Relaxed structures from a DFT study of Ir on Al's site at the coherent twin boundary on (111) in Al (Fm-3m)

They can include metastable forms, forms that only their symmetry keeps from distorting, and reference structures, such as a clean host or a free molecule. Many lattices were held, and may come from another functional. Learned potentials proposed many of the starting structures, and made any amorphous part.

A periodic cell with the fault and a point defect at one site (191 Al and 1 Ir atoms), relaxed in r2SCAN:
192
Lattice="8.4618 -4.8854 0 0 9.7708 0 0 0 36.9409" pbc="T T T"
Al 5.641 -3.257 2.276
Al 1.408 -0.811 2.285
Al 4.233 -0.811 2.285
Al 7.052 -0.814 2.282
Al 0.002 1.625 2.285
Al 2.821 1.628 2.302
Al 5.639 1.625 2.285
Al 1.414 4.071 2.285
Al 4.227 4.071 2.285
Al 7.051 4.071 2.282
Al 0 6.514 2.276
Al 2.821 6.514 2.282
Al 2.821 -1.623 4.588
Al 5.642 -1.631 4.59
Al 1.415 0.817 4.626
Al 4.226 0.817 4.626
Al 7.055 0.815 4.59
Al 0.005 3.254 4.588
Al 2.821 3.251 4.626
Al 5.636 3.254 4.588
Al 8.461 3.254 4.59
Al 1.408 5.702 4.59
Al 4.233 5.702 4.59
Al 7.048 5.7 4.59
Al 7.084 -2.46 6.901
Al 4.229 -2.405 6.901
Al 2.821 0.036 6.946
Al 5.678 -0.021 6.874
Al 1.442 2.425 6.946
Al 4.199 2.425 6.946
Al 7.018 2.425 6.901
Al 0.031 4.865 6.901
Al 2.821 4.928 6.874
Al 5.61 4.865 6.901
Al 8.425 4.864 6.874
Al 1.412 7.365 6.901
Al 5.641 -3.257 9.192
Al 7.063 -0.821 9.192
Al 1.421 -0.748 9.192
Al 4.221 -0.748 9.192
Al 0.062 1.604 9.192
Ir 2.821 1.628 9.192
Al 5.579 1.604 9.192
Al 1.462 4.029 9.192
Al 4.179 4.029 9.192
Al 7.04 4.065 9.192
Al 0 6.514 9.192
Al 2.821 6.527 9.192
Al 2.821 0.036 11.437
Al 1.442 2.425 11.437
Al 4.199 2.425 11.437
Al 7.084 -2.46 11.483
Al 4.229 -2.405 11.483
Al 5.678 -0.021 11.51
Al 7.018 2.425 11.483
Al 0.031 4.865 11.483
Al 2.821 4.928 11.51
Al 5.61 4.865 11.483
Al 8.425 4.864 11.51
Al 1.412 7.365 11.483
Al 2.821 -1.623 13.796
Al 5.642 -1.631 13.794
Al 1.415 0.817 13.758
Al 4.226 0.817 13.758
Al 7.055 0.815 13.794
Al 0.005 3.254 13.796
Al 2.821 3.251 13.758
Al 5.636 3.254 13.796
Al 8.461 3.254 13.794
Al 1.408 5.702 13.794
Al 4.233 5.702 13.794
Al 7.048 5.7 13.794
Al 5.641 -3.257 16.108
Al 1.408 -0.811 16.099
Al 4.233 -0.811 16.099
Al 7.052 -0.814 16.102
Al 0.002 1.625 16.099
Al 2.821 1.628 16.082
Al 5.639 1.625 16.099
Al 1.414 4.071 16.099
Al 4.227 4.071 16.099
Al 7.051 4.071 16.102
Al 0 6.514 16.108
Al 2.821 6.514 16.102
Al 4.23 -2.442 18.409
Al 7.052 -2.442 18.409
Al 2.821 0.001 18.409
Al 5.643 -0.001 18.41
Al 1.411 2.442 18.409
Al 4.23 2.442 18.409
Al 7.051 2.443 18.409
Al 0 4.885 18.409
Al 2.821 4.887 18.41
Al 5.641 4.885 18.409
Al 8.46 4.885 18.41
Al 1.411 7.329 18.409
Al 7.052 -4.071 20.716
Al 2.821 -1.627 20.717
Al 5.641 -1.628 20.716
Al 1.41 0.814 20.717
Al 4.231 0.814 20.717
Al 7.051 0.814 20.716
Al 0.001 3.256 20.717
Al 2.821 3.258 20.717
Al 5.64 3.256 20.717
Al 1.41 5.699 20.716
Al 4.231 5.699 20.716
Al 0 8.143 20.716
Al 5.641 -3.257 23.028
Al 1.41 -0.814 23.029
Al 4.231 -0.814 23.029
Al 7.051 -0.814 23.029
Al 0 1.628 23.029
Al 2.821 1.628 23.029
Al 5.641 1.628 23.029
Al 1.41 4.071 23.029
Al 4.231 4.071 23.029
Al 7.052 4.071 23.029
Al 0 6.514 23.028
Al 2.821 6.513 23.029
Al 4.231 -2.443 25.335
Al 7.052 -2.443 25.335
Al 0 0 25.336
Al 2.821 -0.001 25.337
Al 5.641 0 25.336
Al 1.41 2.443 25.337
Al 4.232 2.443 25.337
Al 7.051 2.443 25.335
Al 0 4.885 25.335
Al 2.821 4.885 25.336
Al 5.641 4.885 25.335
Al 1.41 7.328 25.335
Al 7.051 -4.071 27.662
Al 5.641 -1.629 27.662
Al 8.459 -1.627 27.662
Al 1.409 0.814 27.662
Al 4.232 0.814 27.662
Al 7.052 0.814 27.662
Al 2.821 3.258 27.662
Al 5.644 3.259 27.662
Al 1.41 5.7 27.662
Al 4.231 5.7 27.662
Al 0 8.142 27.662
Al 2.821 8.139 27.662
Al 4.231 -2.443 29.99
Al 7.052 -2.443 29.99
Al 0 0 29.988
Al 2.821 -0.001 29.988
Al 5.641 0 29.988
Al 1.41 2.443 29.988
Al 4.232 2.443 29.988
Al 7.051 2.443 29.99
Al 0 4.885 29.99
Al 2.821 4.885 29.988
Al 5.641 4.885 29.99
Al 1.41 7.328 29.99
Al 5.641 -3.257 32.296
Al 1.41 -0.814 32.295
Al 4.231 -0.814 32.295
Al 7.051 -0.814 32.296
Al 0 1.628 32.295
Al 2.821 1.628 32.296
Al 5.641 1.628 32.295
Al 1.41 4.071 32.295
Al 4.231 4.071 32.295
Al 7.052 4.071 32.296
Al 0 6.514 32.296
Al 2.821 6.513 32.296
Al 7.052 -4.071 34.608
Al 2.821 -1.627 34.607
Al 5.641 -1.628 34.608
Al 1.41 0.814 34.608
Al 4.231 0.814 34.608
Al 7.051 0.814 34.608
Al 0.001 3.256 34.607
Al 2.821 3.258 34.608
Al 5.64 3.256 34.607
Al 1.41 5.699 34.608
Al 4.231 5.699 34.608
Al 0 8.143 34.608
Al 4.23 -2.442 36.916
Al 7.052 -2.442 36.916
Al 2.821 0.001 36.916
Al 5.643 -0.001 36.915
Al 1.411 2.442 36.916
Al 4.23 2.442 36.916
Al 7.051 2.443 36.916
Al 0 4.885 36.916
Al 2.821 4.887 36.915
Al 5.641 4.885 36.916
Al 8.46 4.885 36.915
Al 1.411 7.329 36.916

A periodic cell with the fault and a point defect at one site (191 Al and 1 Ir atoms), relaxed in r2SCAN:
192
Lattice="8.4618 -4.8854 0 0 9.7708 0 0 0 36.9409" pbc="T T T"
Al 0 0 -0.002
Al 5.648 -3.261 2.278
Al 1.407 -0.812 2.316
Al 4.235 -0.816 2.28
Al 7.051 -0.81 2.28
Al 0 1.624 2.316
Al 2.814 1.625 2.278
Al 5.638 1.626 2.28
Al 1.411 4.075 2.28
Al 4.227 4.069 2.28
Al 7.055 4.073 2.316
Al 0 6.522 2.278
Al 2.824 6.511 2.28
Al 7.084 -4.09 4.625
Al 2.854 -1.648 4.578
Al 5.671 -1.648 4.596
Al 1.378 0.795 4.625
Al 4.199 0.798 4.596
Al 7.054 0.85 4.596
Al 2.791 3.237 4.596
Al 5.607 3.237 4.578
Al 0 3.296 4.578
Al 1.408 5.735 4.596
Al 4.263 5.684 4.596
Al 0 8.18 4.625
Ir 0 0 6.818
Al 7.088 -2.501 6.872
Al 4.235 -2.445 6.871
Al 2.752 -0.002 6.872
Al 5.641 0 6.873
Al 1.374 2.385 6.872
Al 4.227 2.44 6.871
Al 7.084 2.503 6.872
Al 0 4.89 6.871
Al 2.821 4.885 6.873
Al 5.71 4.883 6.872
Al 1.378 7.389 6.872
Al 1.374 -0.793 9.138
Al 0 1.586 9.138
Al 7.088 4.092 9.138
Al 5.614 -3.241 9.188
Al 4.206 -0.8 9.164
Al 7.052 -0.843 9.164
Al 2.848 1.644 9.188
Al 5.666 1.643 9.164
Al 1.41 4.042 9.164
Al 4.256 4.085 9.164
Al 0 6.482 9.188
Al 2.796 6.528 9.164
Al 4.224 -2.439 11.49
Al 7.054 -2.446 11.496
Al 0 0 11.459
Al 2.816 0 11.496
Al 5.641 0 11.482
Al 1.408 2.439 11.496
Al 4.238 2.447 11.49
Al 7.054 2.446 11.496
Al 0 4.877 11.49
Al 2.821 4.885 11.482
Al 5.645 4.885 11.496
Al 1.408 7.332 11.496
Al 7.053 -4.072 13.797
Al 2.822 -1.629 13.8
Al 5.643 -1.628 13.793
Al 1.409 0.813 13.797
Al 4.23 0.813 13.793
Al 7.051 0.816 13.793
Al 0 3.258 13.8
Al 2.819 3.257 13.793
Al 5.64 3.256 13.8
Al 1.411 5.701 13.793
Al 4.232 5.698 13.793
Al 0 8.144 13.797
Al 5.643 -3.258 16.105
Al 1.411 -0.815 16.107
Al 4.231 -0.815 16.107
Al 7.052 -0.814 16.107
Al 0 1.629 16.107
Al 2.818 1.627 16.105
Al 5.641 1.629 16.107
Al 1.41 4.072 16.107
Al 4.231 4.071 16.107
Al 7.051 4.071 16.107
Al 0 6.517 16.105
Al 2.821 6.514 16.107
Al 4.231 -2.443 18.415
Al 7.051 -2.441 18.411
Al 0 0 18.413
Al 2.822 -0.001 18.411
Al 5.641 0 18.416
Al 1.411 2.445 18.411
Al 4.231 2.443 18.415
Al 7.05 2.441 18.411
Al 0 4.886 18.415
Al 2.821 4.885 18.416
Al 5.639 4.885 18.411
Al 1.412 7.327 18.411
Al 7.051 -4.071 20.719
Al 2.819 -1.627 20.72
Al 5.641 -1.629 20.721
Al 1.411 0.815 20.719
Al 4.23 0.815 20.721
Al 7.052 0.815 20.721
Al 0 3.255 20.72
Al 2.821 3.256 20.721
Al 5.643 3.258 20.72
Al 1.41 5.7 20.721
Al 4.232 5.7 20.721
Al 0 8.142 20.719
Al 5.641 -3.257 23.034
Al 1.41 -0.814 23.033
Al 4.23 -0.814 23.032
Al 7.052 -0.815 23.032
Al 0 1.628 23.033
Al 2.82 1.628 23.034
Al 5.641 1.629 23.032
Al 1.41 4.071 23.032
Al 4.232 4.071 23.032
Al 7.052 4.071 23.033
Al 0 6.514 23.034
Al 2.82 6.515 23.032
Al 4.23 -2.442 25.339
Al 7.051 -2.442 25.339
Al 0 0 25.338
Al 2.821 0 25.339
Al 5.641 0 25.338
Al 1.411 2.443 25.339
Al 4.231 2.443 25.339
Al 7.051 2.442 25.339
Al 0 4.885 25.339
Al 2.821 4.885 25.338
Al 5.641 4.885 25.339
Al 1.411 7.328 25.339
Al 7.05 -4.07 27.664
Al 2.821 -1.629 27.665
Al 5.641 -1.628 27.666
Al 1.412 0.815 27.664
Al 4.231 0.814 27.666
Al 7.051 0.814 27.666
Al 0 3.257 27.665
Al 2.821 3.257 27.666
Al 5.641 3.257 27.665
Al 1.41 5.699 27.666
Al 4.231 5.7 27.666
Al 0 8.141 27.664
Al 4.23 -2.442 29.994
Al 7.051 -2.443 29.994
Al 0 0 29.993
Al 2.82 0 29.994
Al 5.641 0 29.995
Al 1.411 2.442 29.994
Al 4.231 2.443 29.994
Al 7.052 2.443 29.994
Al 0 4.885 29.994
Al 2.821 4.885 29.995
Al 5.641 4.886 29.994
Al 1.41 7.328 29.994
Al 5.642 -3.257 32.3
Al 1.411 -0.814 32.299
Al 4.23 -0.814 32.3
Al 7.051 -0.815 32.3
Al 0 1.629 32.299
Al 2.82 1.628 32.3
Al 5.642 1.629 32.3
Al 1.41 4.071 32.3
Al 4.231 4.071 32.3
Al 7.051 4.071 32.299
Al 0 6.514 32.3
Al 2.82 6.514 32.3
Al 7.052 -4.072 34.611
Al 2.821 -1.629 34.61
Al 5.641 -1.629 34.611
Al 1.41 0.814 34.611
Al 4.23 0.815 34.611
Al 7.052 0.815 34.611
Al 0 3.257 34.61
Al 2.821 3.256 34.611
Al 5.641 3.257 34.61
Al 1.41 5.7 34.611
Al 4.231 5.7 34.611
Al 0 8.143 34.611
Al 4.231 -2.443 36.915
Al 7.055 -2.442 36.919
Al 2.819 -0.003 36.919
Al 5.641 0 36.909
Al 1.407 2.443 36.919
Al 4.231 2.443 36.915
Al 7.05 2.445 36.919
Al 0 4.886 36.915
Al 2.821 4.885 36.909
Al 5.642 4.883 36.919
Al 1.412 7.331 36.919

A periodic cell with the fault and a point defect at one site (191 Al and 1 Ir atoms), relaxed in r2SCAN:
192
Lattice="8.4618 -4.8854 0 0 9.7708 0 0 0 36.9409" pbc="T T T"
Al 0.003 0.002 0.013
Al 2.818 0.002 0.013
Al 1.41 2.439 0.013
Al 5.673 -3.273 2.288
Al 1.41 -0.777 2.323
Al 4.266 -0.834 2.269
Al 7.081 -0.834 2.288
Al 0.033 1.61 2.323
Al 2.788 1.61 2.323
Al 5.609 1.612 2.288
Al 1.41 4.111 2.269
Al 4.201 4.052 2.288
Al 7.017 4.051 2.269
Al 0.002 6.55 2.288
Al 2.819 6.55 2.288
Ir 1.41 0.814 4.548
Al 7.118 -4.071 4.57
Al 2.787 -1.571 4.57
Al 5.64 -1.628 4.571
Al 4.165 0.815 4.57
Al 7.051 0.814 4.571
Al 0.033 3.199 4.57
Al 2.788 3.199 4.57
Al 5.642 3.258 4.571
Al 1.41 5.698 4.571
Al 4.231 5.7 4.571
Al 0.034 8.199 4.57
Al 4.201 -2.423 6.848
Al 0.035 0.02 6.805
Al 2.786 0.02 6.805
Al 5.609 0.016 6.848
Al 1.41 2.403 6.805
Al 7.081 2.463 6.848
Al 0.003 4.849 6.848
Al 2.818 4.849 6.848
Al 5.674 4.901 6.848
Al 7.02 -2.424 6.866
Al 4.262 2.461 6.866
Al 1.41 7.292 6.866
Al 1.41 -0.81 9.139
Al 0.004 1.626 9.139
Al 2.817 1.626 9.139
Al 4.226 -0.812 9.175
Al 7.052 -0.811 9.175
Al 5.643 1.626 9.175
Al 8.459 1.628 9.175
Al 1.41 4.066 9.175
Al 4.23 4.074 9.175
Al 7.056 4.074 9.175
Al 2.824 6.513 9.175
Al 5.639 6.512 9.175
Al 4.23 -2.441 11.496
Al 7.055 -2.445 11.497
Al 0.003 0.002 11.489
Al 2.817 0.002 11.489
Al 5.64 0 11.496
Al 1.41 2.439 11.489
Al 4.227 2.441 11.497
Al 7.052 2.444 11.496
Al 0.001 4.884 11.496
Al 2.82 4.884 11.496
Al 5.643 4.885 11.496
Al 1.41 7.332 11.497
Al 2.823 -1.627 13.796
Al 5.643 -1.629 13.797
Al 1.41 0.814 13.802
Al 4.231 0.812 13.796
Al 7.051 0.814 13.801
Al 0.002 3.258 13.796
Al 2.819 3.258 13.796
Al 5.64 3.256 13.797
Al 8.46 3.258 13.796
Al 1.41 5.702 13.797
Al 4.231 5.7 13.801
Al 7.051 5.697 13.796
Al 5.642 -3.257 16.11
Al 1.41 -0.815 16.109
Al 4.231 -0.814 16.109
Al 7.052 -0.815 16.11
Al 0 1.629 16.109
Al 2.821 1.629 16.109
Al 5.641 1.629 16.11
Al 1.41 4.071 16.109
Al 4.231 4.071 16.11
Al 7.051 4.071 16.109
Al 0 6.514 16.11
Al 2.82 6.514 16.11
Al 4.231 -2.442 18.417
Al 7.052 -2.443 18.418
Al 0 0 18.416
Al 2.821 0 18.416
Al 5.641 0 18.417
Al 1.41 2.443 18.416
Al 4.23 2.442 18.418
Al 7.052 2.443 18.417
Al 0 4.885 18.417
Al 2.82 4.885 18.417
Al 5.642 4.885 18.417
Al 1.41 7.329 18.418
Al 7.052 -4.071 20.726
Al 2.82 -1.628 20.726
Al 5.641 -1.628 20.725
Al 1.41 0.814 20.725
Al 4.23 0.815 20.726
Al 7.051 0.814 20.724
Al 0 3.256 20.726
Al 2.821 3.256 20.726
Al 5.641 3.257 20.725
Al 1.41 5.699 20.725
Al 4.231 5.7 20.724
Al 0.001 8.143 20.726
Al 5.641 -3.257 23.037
Al 1.41 -0.814 23.037
Al 4.231 -0.815 23.036
Al 7.052 -0.815 23.037
Al 0 1.628 23.037
Al 2.82 1.628 23.037
Al 5.641 1.629 23.037
Al 1.41 4.072 23.036
Al 4.231 4.071 23.037
Al 7.051 4.071 23.036
Al 0 6.514 23.037
Al 2.82 6.514 23.037
Al 4.231 -2.442 25.343
Al 7.052 -2.443 25.342
Al -0.001 0 25.341
Al 2.821 0 25.341
Al 5.641 0 25.343
Al 1.41 2.443 25.341
Al 4.23 2.442 25.342
Al 7.051 2.443 25.343
Al 0 4.885 25.343
Al 2.82 4.885 25.343
Al 5.641 4.885 25.343
Al 1.41 7.329 25.342
Al 7.051 -4.072 27.67
Al 2.821 -1.628 27.67
Al 5.641 -1.629 27.669
Al 1.41 0.814 27.67
Al 4.231 0.814 27.67
Al 7.051 0.814 27.671
Al 0 3.257 27.67
Al 2.82 3.257 27.67
Al 5.641 3.257 27.669
Al 1.41 5.7 27.669
Al 4.231 5.7 27.671
Al -0.001 8.142 27.67
Al 4.23 -2.443 29.998
Al 7.052 -2.443 29.997
Al 0 0 29.996
Al 2.821 0 29.996
Al 5.641 0.001 29.998
Al 1.41 2.443 29.996
Al 4.231 2.443 29.997
Al 7.052 2.443 29.998
Al 0 4.885 29.998
Al 2.821 4.885 29.998
Al 5.642 4.886 29.998
Al 1.41 7.328 29.997
Al 5.641 -3.257 32.303
Al 1.41 -0.814 32.304
Al 4.232 -0.815 32.302
Al 7.051 -0.815 32.303
Al 0 1.628 32.304
Al 2.82 1.628 32.304
Al 5.641 1.629 32.303
Al 1.41 4.073 32.302
Al 4.231 4.071 32.303
Al 7.05 4.07 32.302
Al 0 6.514 32.303
Al 2.82 6.514 32.303
Al 2.823 -1.626 34.616
Al 5.64 -1.628 34.613
Al 1.41 0.814 34.636
Al 4.229 0.811 34.616
Al 7.051 0.814 34.606
Al 0.004 3.257 34.616
Al 2.817 3.257 34.616
Al 5.642 3.257 34.613
Al 8.46 3.26 34.616
Al 1.41 5.699 34.613
Al 4.231 5.7 34.606
Al 7.053 5.696 34.616
Al 7.056 -2.446 36.913
Al 5.645 -0.001 36.917
Al 8.461 0.004 36.917
Al 4.226 2.44 36.913
Al 7.048 2.44 36.917
Al 2.822 4.89 36.917
Al 5.637 4.884 36.917
Al 1.41 7.334 36.913
Al 4.234 7.325 36.917

A periodic cell with the fault and a point defect at one site (191 Al and 1 Ir atoms), relaxed in r2SCAN:
192
Lattice="8.4618 -4.8854 0 0 9.7708 0 0 0 36.9409" pbc="T T T"
Al 2.821 0.038 0.019
Al 1.444 2.424 0.019
Al 4.198 2.424 0.019
Al 5.641 -3.257 2.262
Al 1.442 -0.758 2.263
Al 4.199 -0.758 2.263
Al 7.052 -0.815 2.263
Al 0.064 1.628 2.263
Ir 2.821 1.628 2.266
Al 5.577 1.628 2.263
Al 1.443 4.016 2.263
Al 4.198 4.016 2.263
Al 7.051 4.071 2.263
Al 0 6.514 2.262
Al 2.821 6.515 2.263
Al 7.082 -4.056 4.546
Al 5.612 -1.61 4.546
Al 1.443 0.833 4.508
Al 4.199 0.833 4.508
Al 7.021 0.83 4.546
Al 2.821 3.22 4.508
Al 1.412 5.665 4.546
Al 4.229 5.665 4.546
Al 0.029 8.161 4.546
Al 8.43 -1.61 4.562
Al 5.673 3.275 4.562
Al 2.821 8.105 4.562
Al 2.821 0.004 6.815
Al 1.414 2.441 6.815
Al 4.227 2.441 6.815
Al 7.049 -2.441 6.854
Al 0.008 0.004 6.855
Al 5.634 0.004 6.855
Al 8.459 0.002 6.854
Al 7.054 2.444 6.854
Al 2.821 4.877 6.855
Al 5.644 4.887 6.854
Al 1.41 7.325 6.854
Al 4.231 7.325 6.854
Al 5.641 -3.257 9.181
Al 1.411 -0.814 9.174
Al 4.23 -0.814 9.174
Al 7.052 -0.815 9.177
Al 0.001 1.629 9.174
Al 2.821 1.628 9.159
Al 5.641 1.629 9.174
Al 1.41 4.07 9.174
Al 4.231 4.07 9.174
Al 7.051 4.071 9.177
Al 0 6.514 9.181
Al 2.821 6.515 9.177
Al 4.23 -2.442 11.499
Al 7.053 -2.443 11.499
Al 0 0 11.499
Al 2.821 0 11.5
Al 5.642 0 11.499
Al 1.411 2.443 11.5
Al 4.231 2.443 11.5
Al 7.05 2.443 11.499
Al 0 4.884 11.499
Al 2.821 4.886 11.499
Al 5.641 4.884 11.499
Al 1.411 7.329 11.499
Al 7.052 -4.071 13.804
Al 2.821 -1.627 13.804
Al 5.641 -1.628 13.804
Al 1.409 0.814 13.802
Al 4.232 0.814 13.802
Al 7.051 0.814 13.804
Al 0.001 3.256 13.804
Al 2.821 3.258 13.802
Al 5.64 3.256 13.804
Al 1.411 5.699 13.804
Al 4.23 5.699 13.804
Al 0 8.143 13.804
Al 5.641 -3.257 16.114
Al 1.411 -0.814 16.114
Al 4.23 -0.814 16.114
Al 7.052 -0.814 16.115
Al 0 1.629 16.114
Al 2.821 1.628 16.113
Al 5.641 1.629 16.114
Al 1.41 4.071 16.114
Al 4.231 4.071 16.114
Al 7.051 4.071 16.115
Al 0 6.514 16.114
Al 2.821 6.514 16.115
Al 4.231 -2.442 18.421
Al 7.052 -2.443 18.421
Al 0.001 0 18.422
Al 2.821 0 18.423
Al 5.64 0 18.422
Al 1.41 2.443 18.423
Al 4.231 2.443 18.423
Al 7.051 2.443 18.421
Al 0.001 4.885 18.421
Al 2.821 4.885 18.422
Al 5.641 4.885 18.421
Al 1.411 7.329 18.421
Al 7.052 -4.071 20.728
Al 2.821 -1.629 20.73
Al 5.641 -1.628 20.728
Al 1.411 0.815 20.729
Al 4.23 0.815 20.729
Al 7.051 0.814 20.728
Al -0.001 3.257 20.73
Al 2.821 3.256 20.729
Al 5.642 3.257 20.73
Al 1.41 5.699 20.728
Al 4.231 5.699 20.728
Al 0 8.143 20.728
Al 5.641 -3.257 23.04
Al 1.41 -0.814 23.039
Al 4.231 -0.814 23.039
Al 7.051 -0.814 23.04
Al 0 1.628 23.039
Al 2.821 1.628 23.039
Al 5.641 1.628 23.039
Al 1.411 4.071 23.039
Al 4.231 4.071 23.039
Al 7.052 4.071 23.04
Al 0 6.514 23.04
Al 2.821 6.513 23.04
Al 4.231 -2.442 25.346
Al 7.052 -2.443 25.346
Al 0.001 0 25.346
Al 2.821 0 25.346
Al 5.64 0 25.346
Al 1.41 2.443 25.346
Al 4.231 2.443 25.346
Al 7.051 2.443 25.346
Al 0 4.885 25.346
Al 2.821 4.885 25.346
Al 5.641 4.885 25.346
Al 1.41 7.328 25.346
Al 7.052 -4.071 27.674
Al 2.821 -1.628 27.673
Al 5.641 -1.628 27.674
Al 1.41 0.814 27.672
Al 4.231 0.814 27.672
Al 7.051 0.814 27.674
Al 0.001 3.257 27.673
Al 2.821 3.257 27.672
Al 5.64 3.257 27.673
Al 1.411 5.699 27.674
Al 4.23 5.699 27.674
Al 0 8.143 27.674
Al 4.231 -2.442 30
Al 7.052 -2.443 30
Al 2.821 0 29.999
Al 5.642 -0.001 29.999
Al 1.41 2.443 29.999
Al 4.231 2.443 29.999
Al 7.051 2.443 30
Al 0 4.885 30
Al 2.821 4.887 29.999
Al 5.641 4.885 30
Al 8.461 4.885 29.999
Al 1.411 7.329 30
Al 5.641 -3.257 32.298
Al 1.409 -0.812 32.306
Al 4.232 -0.812 32.306
Al 7.051 -0.814 32.303
Al 0.001 1.626 32.306
Al 2.821 1.628 32.323
Al 5.64 1.626 32.306
Al 1.413 4.072 32.306
Al 4.229 4.072 32.306
Al 7.052 4.072 32.303
Al 0 6.514 32.298
Al 2.821 6.513 32.303
Al 2.821 -1.621 34.611
Al 5.644 -1.631 34.611
Al 1.414 0.817 34.649
Al 4.227 0.817 34.649
Al 7.055 0.813 34.611
Al 0.006 3.253 34.611
Al 2.821 3.252 34.649
Al 5.635 3.253 34.611
Al 8.459 3.254 34.611
Al 1.409 5.703 34.611
Al 4.232 5.703 34.611
Al 7.048 5.699 34.611
Al 7.082 -2.458 36.923
Al 4.229 -2.408 36.923
Al 5.673 -0.019 36.905
Al 7.021 2.427 36.923
Al 0.029 4.867 36.923
Al 2.821 4.922 36.905
Al 5.613 4.867 36.923
Al 8.43 4.867 36.905
Al 1.412 7.362 36.923

A periodic cell with the fault and a point defect at one site (191 Al and 1 Ir atoms), relaxed in r2SCAN:
192
Lattice="8.4618 -4.8854 0 0 9.7708 0 0 0 36.9409" pbc="T T T"
Al 1.379 -0.796 2.199
Al 4.2 -0.8 2.236
Al 7.054 -0.848 2.236
Al 0 1.592 2.199
Al 5.669 1.648 2.236
Al 1.407 4.037 2.236
Al 4.262 4.086 2.236
Al 7.083 4.089 2.199
Al 2.792 6.534 2.236
Al 5.609 -3.238 2.255
Al 2.853 1.647 2.255
Al 0 6.476 2.255
Al 7.054 -4.073 4.515
Al 1.407 0.812 4.515
Al 0 8.146 4.515
Al 2.816 -1.626 4.554
Al 5.639 -1.626 4.552
Al 4.234 0.815 4.552
Al 7.051 0.811 4.552
Al 0 3.251 4.554
Al 2.823 3.259 4.552
Al 5.646 3.26 4.554
Al 1.411 5.697 4.552
Al 4.228 5.7 4.552
Al 0 0 6.834
Al 4.231 -2.443 6.854
Al 7.05 -2.446 6.851
Al 2.819 0.003 6.851
Al 5.641 0 6.859
Al 1.412 2.44 6.851
Al 4.231 2.443 6.854
Al 7.055 2.443 6.851
Al 0 4.885 6.854
Al 2.821 4.885 6.859
Al 5.643 4.888 6.851
Al 1.407 7.328 6.851
Al 5.642 -3.257 9.178
Al 1.41 -0.814 9.177
Al 4.23 -0.814 9.177
Al 7.052 -0.815 9.177
Al 0 1.628 9.177
Al 2.82 1.628 9.178
Al 5.642 1.629 9.177
Al 1.41 4.07 9.177
Al 4.232 4.071 9.177
Al 7.052 4.071 9.177
Al 0 6.514 9.178
Al 2.82 6.515 9.177
Al 4.231 -2.443 11.504
Al 7.051 -2.442 11.501
Al 0 0 11.504
Al 2.821 0 11.501
Al 5.641 0 11.504
Al 1.41 2.443 11.501
Al 4.231 2.443 11.504
Al 7.051 2.442 11.501
Al 0 4.885 11.504
Al 2.821 4.885 11.504
Al 5.641 4.885 11.501
Al 1.411 7.328 11.501
Al 7.05 -4.071 13.808
Al 2.819 -1.627 13.809
Al 5.641 -1.629 13.808
Al 1.411 0.815 13.808
Al 4.23 0.815 13.808
Al 7.052 0.815 13.808
Al 0 3.255 13.809
Al 2.821 3.256 13.808
Al 5.643 3.258 13.809
Al 1.41 5.7 13.808
Al 4.232 5.7 13.808
Al 0 8.141 13.808
Al 5.641 -3.257 16.12
Al 1.41 -0.814 16.12
Al 4.23 -0.814 16.119
Al 7.052 -0.815 16.119
Al 0 1.628 16.12
Al 2.821 1.629 16.12
Al 5.641 1.629 16.119
Al 1.41 4.071 16.119
Al 4.231 4.071 16.119
Al 7.052 4.072 16.12
Al 0 6.514 16.12
Al 2.82 6.514 16.119
Al 4.231 -2.443 18.427
Al 7.052 -2.444 18.427
Al 0 0 18.427
Al 2.82 0 18.427
Al 5.641 0 18.427
Al 1.41 2.442 18.427
Al 4.231 2.443 18.427
Al 7.052 2.444 18.427
Al 0 4.885 18.427
Al 2.821 4.885 18.427
Al 5.642 4.885 18.427
Al 1.41 7.329 18.427
Al 7.052 -4.072 20.734
Al 2.821 -1.629 20.734
Al 5.641 -1.629 20.735
Al 1.41 0.814 20.734
Al 4.23 0.814 20.735
Al 7.052 0.815 20.735
Al 0 3.257 20.734
Al 2.82 3.256 20.735
Al 5.641 3.257 20.734
Al 1.41 5.7 20.735
Al 4.231 5.7 20.735
Al 0 8.143 20.734
Al 5.643 -3.258 23.045
Al 1.411 -0.815 23.046
Al 4.23 -0.815 23.046
Al 7.052 -0.815 23.046
Al 0 1.63 23.046
Al 2.819 1.627 23.045
Al 5.641 1.629 23.046
Al 1.41 4.071 23.046
Al 4.232 4.071 23.046
Al 7.05 4.071 23.046
Al 0 6.516 23.045
Al 2.821 6.515 23.046
Al 4.231 -2.443 25.35
Al 5.641 0 25.35
Al 4.231 2.443 25.35
Al 0 4.886 25.35
Al 2.821 4.885 25.35
Al 7.051 -2.442 25.353
Al 0 0 25.35
Al 2.821 0 25.353
Al 1.411 2.443 25.353
Al 7.051 2.442 25.353
Al 5.641 4.886 25.353
Al 1.41 7.327 25.353
Al 7.052 -4.071 27.677
Al 2.82 -1.628 27.676
Al 5.642 -1.629 27.677
Al 1.41 0.814 27.677
Al 4.23 0.814 27.677
Al 7.052 0.815 27.677
Al 0 3.256 27.676
Al 2.82 3.256 27.677
Al 5.642 3.257 27.676
Al 1.41 5.7 27.677
Al 4.232 5.7 27.677
Al 0 8.142 27.677
Al 4.231 -2.443 30
Al 7.055 -2.443 30.003
Al 0 0 30.02
Al 2.819 -0.003 30.003
Al 5.641 0 29.995
Al 1.407 2.442 30.003
Al 4.231 2.443 30
Al 7.05 2.446 30.003
Al 0 4.886 30
Al 2.821 4.885 29.995
Al 5.643 4.883 30.003
Al 1.412 7.331 30.003
Al 5.646 -3.26 32.3
Al 1.407 -0.812 32.339
Al 4.234 -0.815 32.302
Al 7.051 -0.811 32.302
Al 0 1.625 32.339
Al 2.816 1.626 32.3
Al 5.639 1.626 32.302
Al 1.411 4.074 32.302
Al 4.228 4.07 32.302
Al 7.054 4.073 32.339
Al 0 6.519 32.3
Al 2.823 6.512 32.302
Al 2.853 -1.647 34.598
Al 5.669 -1.648 34.617
Al 4.2 0.8 34.617
Al 7.054 0.848 34.617
Al 2.792 3.237 34.617
Al 5.609 3.238 34.598
Al 0 3.294 34.598
Al 1.407 5.734 34.617
Al 4.262 5.685 34.617
Al 7.083 -4.089 34.654
Al 1.379 0.796 34.654
Al 0 8.179 34.654
Al 7.083 -2.497 36.897
Al 4.231 -2.443 36.897
Ir 0 0 36.897
Al 2.758 0 36.897
Al 5.641 0 36.897
Al 1.379 2.388 36.897
Al 4.231 2.443 36.897
Al 7.083 2.497 36.897
Al 0 4.885 36.897
Al 2.821 4.885 36.897
Al 5.704 4.885 36.897
Al 1.379 7.382 36.897
